Relaxed structures: amorphous Ge29.5As20Se50.5

A learned potential made each cell by melting and quenching, and set its density. DFT then relaxed only the atoms.

A cell of the glass (As16Ge24Se41), relaxed in r2SCAN-D3:
81
Lattice="13.3143 0 0 0 13.3143 0 0 0 13.3143" pbc="T T T"
Ge 4.909 5.814 0.041
Se 6.023 3.739 0.07
As 0.351 9.43 0.368
Se 9.576 2.544 0.606
Se 9.913 9.178 0.635
Ge 0.871 2.304 0.654
Ge 7.844 8.039 1.18
Se 5.808 13.024 1.322
Se 2.651 3.564 1.52
Ge 7.585 11.538 1.714
As 1.881 5.899 1.993
Se 8.445 5.966 2.05
Se 12.108 5.144 2.212
Se 4.25 6.487 2.235
Se 12.748 1.236 2.257
Ge 11.127 2.969 2.407
Se 6.601 9.53 2.516
Se 1.796 12.059 2.5
Se 0.528 8.667 2.63
Se 9.368 12.714 2.917
Ge 2.628 9.929 3.451
As 2.748 0.644 3.579
Ge 7.44 3.537 3.562
Ge 5.067 13.177 3.589
Ge 10.98 10.878 3.942
Se 9.823 2.904 4.453
As 1.592 6.083 4.49
As 12.51 5.497 4.564
Se 6.399 1.503 4.85
Ge 9.271 7.645 4.851
Se 5.4 11.289 4.944
As 0.961 3.782 4.991
Ge 8.775 0.547 5.118
Se 6.852 7.299 5.397
Se 9.032 10.088 5.377
Se 11.811 12.787 5.396
Ge 7.019 4.956 5.707
Se 1.764 10.175 5.859
As 2.565 0.49 6.01
Ge 0.669 12.302 6.212
Se 4.945 4.057 6.554
Se 11.987 9.085 6.822
Ge 3.776 11.63 6.782
As 0.313 4.41 7.312
Ge 9.609 6.86 7.341
Se 12.595 2.229 7.583
Se 8.403 4.757 7.678
As 3.726 5.782 7.697
Ge 10.091 10.481 7.718
As 7.612 1.341 8.003
Se 7.166 12.319 8.165
Se 2.298 4.072 8.617
Se 8.448 8.629 8.599
Se 0.528 12.1 8.645
Ge 12.571 8.474 8.983
Se 11.313 6.421 9.198
Se 1.597 8.168 9.191
Ge 0.246 1.019 9.382
As 4.034 0.699 9.468
Se 4.878 6.268 9.82
Ge 9.178 1.467 9.95
As 6.11 2.266 9.9
Se 9.886 3.705 10.306
Se 11.489 9.882 10.511
Ge 6.756 12.278 10.526
Ge 9.775 8.026 10.695
As 2.218 1.917 10.81
Se 11.411 0.517 10.91
Se 4.427 12.126 10.873
As 3.282 5.547 11.472
Ge 1.89 7.606 11.524
Se 7.653 10.312 11.492
As 7.399 1.036 11.618
Ge 11.081 2.669 12.045
Se 13.089 3.793 12.421
Se 6.61 7.357 12.516
Se 13.137 7.277 12.648
Se 1.875 0.507 12.715
Se 2.645 9.448 12.821
Ge 8.145 5.032 12.99
As 9.126 11.269 13.133

A cell of the glass (As16Ge23Se40), relaxed in r2SCAN-D3:
79
Lattice="13.2039 0 0 0 13.2039 0 0 0 13.2039" pbc="T T T"
Se 9.465 0.948 0.157
Se 2.583 2.765 0.393
Se 6.462 6.265 0.5
Se 7.547 10.514 0.794
As 12.516 8.061 0.857
Ge 9.769 9.188 1.108
As 2.62 6.904 1.185
Ge 11.01 12.783 1.276
Se 9.737 4.462 1.355
As 6.296 2.341 1.725
As 2.285 10.234 1.662
Ge 7.41 4.56 1.812
As 0.258 13.145 1.77
As 4.165 3.693 1.992
As 0.365 6.169 2.046
Se 0.258 10.918 2.721
Ge 7.952 11.282 2.988
Se 12.376 3.003 3.107
Ge 8.672 7.691 3.097
Se 4.03 12.761 3.138
As 2.834 8.38 3.237
As 9.98 2.982 3.27
Se 10.151 12.132 3.396
Ge 6.278 12.843 3.948
Se 6.809 1.972 4.042
Se 7.142 5.478 4.004
Se 0.692 7.557 4.006
Se 3.284 3.332 4.164
Se 7.616 9.483 4.478
Se 10.576 6.937 4.599
Ge 9.399 4.914 4.765
Ge 3.341 1.023 4.869
Ge 12.922 2.341 5.327
Se 1.085 0.425 5.369
Se 0.619 4.368 6.15
Se 1.524 10.445 6.064
Se 10.898 1.43 6.245
As 6.024 12.016 6.273
Se 10.85 10.158 6.54
Ge 4.849 8.972 6.688
Se 6.655 7.29 6.753
Se 4.497 0.554 6.935
Se 8.663 4.183 6.876
Se 8.097 13.036 6.975
Se 2.685 7.242 7.121
Ge 12.074 8.069 7.406
Ge 12.94 11.473 7.546
Ge 9.296 11.263 8.015
Ge 2.137 9.405 8.066
Se 4.207 4.147 8.29
Ge 12.841 4.088 8.257
Ge 10.417 4.701 8.369
Ge 8.05 7.6 8.62
Ge 11.067 1.423 8.673
Se 4.231 9.874 8.999
Se 0.111 1.913 9.131
Ge 2.889 5.971 9.12
As 10.377 7.035 9.059
Se 0.107 9.523 9.307
Se 7.832 9.941 9.282
As 6.36 4.32 9.428
Se 10.641 12.475 9.625
Se 0.616 5.573 9.776
Se 9.759 2.998 9.939
Se 3.136 0.726 10.165
As 6.535 6.696 10.315
Ge 5.592 0.652 10.619
Ge 3.251 3.725 11.145
Se 3.503 6.335 11.357
Se 5.736 3.22 11.539
As 8.183 6.031 12.023
As 9.508 8.137 12.024
Se 11.642 7.023 12.084
Ge 8.774 12.079 12.169
Ge 2.974 0.528 12.496
Se 0.896 12.605 12.713
Se 11.011 10.971 12.879
Se 5.11 12.887 12.912
As 1.486 8.701 13.07

A cell of the glass (As16Ge24Se41), relaxed in r2SCAN-D3:
81
Lattice="13.3143 0 0 0 13.3143 0 0 0 13.3143" pbc="T T T"
Ge 2.31 1.434 0.434
Se 8.486 13.041 0.541
Se 10.456 9.764 0.553
Se 4.748 0.594 0.891
Se 11.732 1.853 1.531
Se 7.76 6.446 1.591
Ge 12.007 5.188 1.842
Se 7.682 2.686 2.295
As 1.568 6.884 2.423
Se 12.523 7.712 2.634
Se 2.868 10.682 2.563
Ge 5.031 2.451 2.717
Se 0.938 4.602 2.737
Se 1.758 0.929 2.878
As 5.697 6.717 2.941
Ge 3.702 12.922 2.857
Ge 8.236 4.882 3.257
Ge 10.967 0.772 3.523
Se 6.196 8.945 3.592
Se 10.949 11.727 3.799
Ge 8.579 1.229 4.005
Se 7.183 12.64 3.952
Se 10.48 4.74 4.076
Ge 3.933 9.365 4.23
As 5.174 0.564 4.575
As 2.813 7.181 4.577
Ge 11.276 7.075 4.699
Se 6.523 5.319 4.812
Se 9.671 8.596 4.939
Se 12.152 1.902 5.29
As 0.571 11.527 5.477
Ge 0.862 8.251 5.768
Se 2.502 2.296 6.037
Se 8.521 2.275 6.143
As 10.126 11.763 6.06
Ge 0.771 0.642 6.182
Se 4.406 10.722 6.171
Se 12.814 6.272 6.268
As 10.285 0.866 7.072
Ge 2.232 10.838 7.198
Se 12.232 11.244 7.197
As 6.436 7.909 7.607
Se 5.464 1.286 8.053
As 1.807 8.577 8.098
As 6.673 12.434 8.379
Ge 2.329 2.339 8.456
As 4.128 5.264 8.523
As 9.759 6.577 8.508
As 0.418 0.741 8.637
Ge 4.117 7.776 8.638
As 7.379 5.836 8.749
Se 10.868 4.485 8.805
Se 1.777 4.786 8.833
Se 7.569 9.504 8.962
Se 8.791 0.021 9.129
Se 2.157 12.382 9.053
Ge 7.52 2.448 9.166
Ge 4.024 1.228 10.136
Se 11.429 9.599 10.163
Ge 13.184 7.376 10.583
Se 5.893 12.248 10.649
Ge 4.995 4.827 10.822
Ge 9.658 7.851 10.824
Se 4.06 8.814 10.799
Ge 6.14 9.877 10.888
Ge 11.234 4.184 11.141
Se 6.891 6.263 11.083
Se 5.982 2.678 11.251
Ge 1.286 5.221 11.319
Se 11.506 13.187 11.542
Se 13.307 3.163 11.713
Se 9.331 3.037 12.045
Se 11.279 6.342 12.128
Ge 12.326 10.04 12.352
Se 3.371 4.787 12.519
As 9.013 11.081 12.463
Se 0.778 8.514 12.571
Se 1.859 12.541 12.606
Ge 10.243 1.108 13.087
Se 7.039 9.765 13.073
As 12.955 12.233 13.272

A cell of the glass (As16Ge24Se40), relaxed in r2SCAN-D3:
80
Lattice="13.2536 0 0 0 13.2536 0 0 0 13.2536" pbc="T T T"
Ge 9.592 4.828 0.242
Se 12.389 12.905 0.255
Se 7.793 6.501 0.575
Ge 2.072 1.075 1.09
Ge 12.799 2.11 1.125
As 0.332 6.012 1.08
Se 1.617 9.669 1.29
Ge 10.437 11.846 1.322
Se 6.856 2.842 1.775
As 8.375 13.184 1.834
Ge 7.252 10.926 1.865
Se 2.815 3.232 1.966
Ge 0.303 11.516 1.979
Se 11.325 6 2.073
Se 4.959 10.907 2.369
Se 10.512 2.247 2.685
Se 5.042 7.134 2.748
Ge 7.372 6.257 2.857
Ge 4.821 2.706 3.01
Se 1.834 12.889 3.093
Se 11.596 10.914 3.177
Ge 11.46 4.127 3.597
Se 8.02 9.619 3.8
Ge 5.513 9.112 3.911
Se 4.785 0.619 4.139
Se 8.703 13.191 4.509
Se 0.331 3.764 4.627
Se 13.16 7.889 4.845
Se 5.293 4.175 4.854
Se 2.518 9.701 5.231
Se 9.985 5.161 5.257
As 8.051 1.901 5.814
Ge 7.708 11.321 5.826
Ge 5.537 2.011 5.899
As 4.758 10.228 6
Ge 11.323 7.235 6.226
Se 11.614 0.737 6.323
Se 10.087 10.57 6.297
As 1.769 7.675 6.376
Ge 12.605 2.916 6.599
Se 2.637 0.162 6.927
Ge 9.249 8.379 7.278
As 2.839 3.786 7.355
As 10.695 4.268 7.418
Se 0.175 10.799 7.465
As 4.88 8.358 7.601
Se 8.201 0.865 7.959
As 4.108 1.751 7.969
Se 12.274 5.961 8.016
As 10.564 1.201 8.449
Ge 11.211 10.765 8.428
Se 0.814 3.005 8.515
As 0.88 8.69 8.525
Se 5.186 12.096 8.549
Ge 0.739 0.033 8.563
Se 4.053 5.168 8.901
Se 6.578 8.738 9.272
As 7.2 11.109 9.29
Se 10.465 8.805 9.416
As 3.216 8.822 9.457
Se 10.787 12.551 9.902
Ge 3.578 11.214 10.166
Se 1.074 5.745 10.561
Se 1.572 12.293 10.684
Ge 4.257 4.216 11.137
Se 2.952 2.203 11.192
Se 6.568 3.574 11.227
Se 10.614 6.168 11.714
Ge 6.884 11.547 11.748
Ge 2.264 7.491 11.778
Se 12.275 2.806 12.076
Ge 12.692 5.149 12.161
Se 8.114 0.35 12.381
As 4.542 11.589 12.368
Se 4.055 5.994 12.7
Ge 4.062 0.756 12.8
Ge 6.266 1.916 12.882
Se 10.092 10.097 12.971
As 7.756 9.669 13.058
As 0.231 8.194 13.224

A cell of the glass (As16Ge23Se40), relaxed in r2SCAN-D3:
79
Lattice="13.2039 0 0 0 13.2039 0 0 0 13.2039" pbc="T T T"
Ge 2.051 10.644 0.043
Se 10.523 1.02 0.133
Se 7.043 9.541 0.062
As 9.133 7.068 0.158
Ge 7.386 4.222 0.377
Ge 8.483 11.403 0.394
Se 4.407 2.239 0.624
Se 11.266 8.152 0.563
Se 6.923 0.019 0.679
Se 9.568 4.766 0.974
Se 0.584 2.461 1.115
Ge 0.676 0.072 1.411
Se 2.769 5.587 1.354
Se 2.738 12.284 1.822
Ge 2.663 3.265 1.852
As 6.195 2.881 2.101
Ge 10.424 0.147 2.375
Se 1.21 8.737 2.536
As 9.004 11.414 2.807
As 7.29 0.038 3.064
Ge 1.543 6.504 3.191
Se 12.801 5.21 3.333
Se 12.525 12.762 3.287
Se 9.059 1.713 3.549
As 5.136 4.757 3.45
Se 4.772 9.998 3.699
Se 10.752 8.266 4.021
Se 3.344 3.268 4.148
Ge 2.627 9.216 4.398
Ge 11.586 6.318 5.075
Se 2.728 6.95 5.217
Se 6.607 4.472 5.336
Ge 11.431 2.715 5.381
Se 9.903 4.677 5.37
Ge 9.532 11.618 5.627
As 3.018 12.491 5.636
Ge 6.037 9.851 5.747
Se 1.356 10.752 5.658
Se 7.421 7.963 5.812
Ge 9.556 9.098 5.886
Se 7.15 11.932 6.038
As 5.908 2.385 6.313
Se 1.757 1.156 6.503
Se 13.175 3.676 6.878
As 12.634 7.09 7.196
Se 4.49 9.609 7.519
Ge 10.216 1.539 7.569
As 4.265 3.683 7.71
As 4.184 11.971 7.803
Se 10.704 8.369 7.877
Se 7.634 1.961 7.997
Se 10.385 12.349 8.079
As 11.707 5.025 8.202
Se 5.803 5.314 8.747
Ge 2.003 1.015 8.92
As 2.13 11.775 9.123
As 8.456 3.781 9.476
As 2.373 5.432 9.525
Se 8.122 9.983 9.542
As 4.132 2.072 9.574
Se 10.271 2.291 9.912
Ge 0.214 4.411 9.869
Ge 8.841 12.218 10.039
Se 0.275 1.985 10.247
Se 0.108 8.467 10.396
Se 4.261 9.12 10.86
Ge 5.408 4.65 11.012
Se 9.544 6.839 10.962
Se 5.684 12.485 10.972
As 3.17 3.741 11.138
Ge 6.341 10.21 11.104
Ge 3.436 11.459 11.233
Se 7.107 2.895 11.444
Ge 1.778 6.923 11.59
Ge 11.778 7.265 11.645
Ge 10.454 12.119 12.12
Se 12.933 5.218 12.187
Se 0.084 12.159 12.588
Se 6.178 6.146 12.7

A cell of the glass (As16Ge24Se41), relaxed in r2SCAN-D3:
81
Lattice="13.3143 0 0 0 13.3143 0 0 0 13.3143" pbc="T T T"
Ge 0.375 6.754 0.001
Se 2.67 6.478 0.649
Se 4.881 2.599 0.811
As 11.349 10.224 0.919
Se 7.961 11.37 0.885
As 2.792 1.453 1.181
As 8.283 1.865 1.268
Se 5.212 8.867 1.321
Se 12.248 12.379 1.315
Ge 13.127 3.656 1.419
Se 6.663 5.605 1.378
As 6.138 0.752 1.704
Ge 8.823 6.673 1.903
Ge 3.011 9.731 2
Se 12.824 5.942 2.053
Ge 7.682 3.792 2.653
As 6.676 10.396 2.656
Ge 4.915 6.739 2.961
Se 9.625 1.249 3.13
Se 9.739 4.865 3.154
Se 3.303 11.719 3.276
Ge 2.198 2.336 3.436
Se 13.114 2.33 3.395
Ge 8.127 8.455 3.466
Se 1.938 8.466 3.722
Se 3.072 4.423 4.095
Se 10.561 11.625 4.351
Se 6.51 3.097 4.612
Se 6.446 7.379 4.73
As 11.675 9.551 4.668
Ge 8.103 1.388 4.994
Se 7.004 12.592 5.035
Se 3.155 0.891 5.089
Ge 2.614 10.334 5.099
As 9.752 8.132 5.319
Ge 8.908 11.59 6.051
Se 4.3 9.388 6.506
Ge 3.004 4.661 6.559
Se 13.066 13.252 6.598
Ge 0.87 11.161 6.742
As 9.793 1.597 6.817
Ge 1.656 1.29 6.882
Se 8.604 9.433 6.939
Se 12.503 9.511 6.942
Se 0.955 3.472 7.24
Se 8.956 5.122 7.696
Se 4.784 2.883 7.765
Se 5.234 12.75 7.967
Se 9.452 12.852 7.961
Ge 4.06 10.77 8.421
Ge 3.498 0.93 8.5
Ge 8.934 2.964 8.679
Se 3.393 6.668 8.839
Se 1.8 11.245 8.935
As 9.621 6.459 9.585
Se 11.048 2.789 9.761
Ge 4.777 3.249 10.211
Se 4.968 9.72 10.342
Ge 7.198 2.523 10.518
As 2.961 4.992 10.509
As 3.005 8.32 10.607
As 7.459 6.233 10.722
Se 3.406 1.328 10.834
Se 12.514 9.297 10.813
Se 8.663 9.772 10.82
Ge 10.782 4.708 11.231
Se 7.554 0.249 11.267
Se 13.201 5.601 11.294
Se 10.979 12.81 11.288
Ge 13.239 2.033 11.796
Ge 10.697 10.519 11.79
Se 8.13 4.246 11.996
As 4.064 6.599 12.037
As 13.098 12.845 12.381
Ge 7.817 8.107 12.472
As 6.15 12.602 13.038
Ge 13.259 9.166 13.052
Se 11.342 2.977 13.245
As 1.663 3.194 13.225
Se 10.017 7.134 13.244
Se 2.024 10.363 13.244
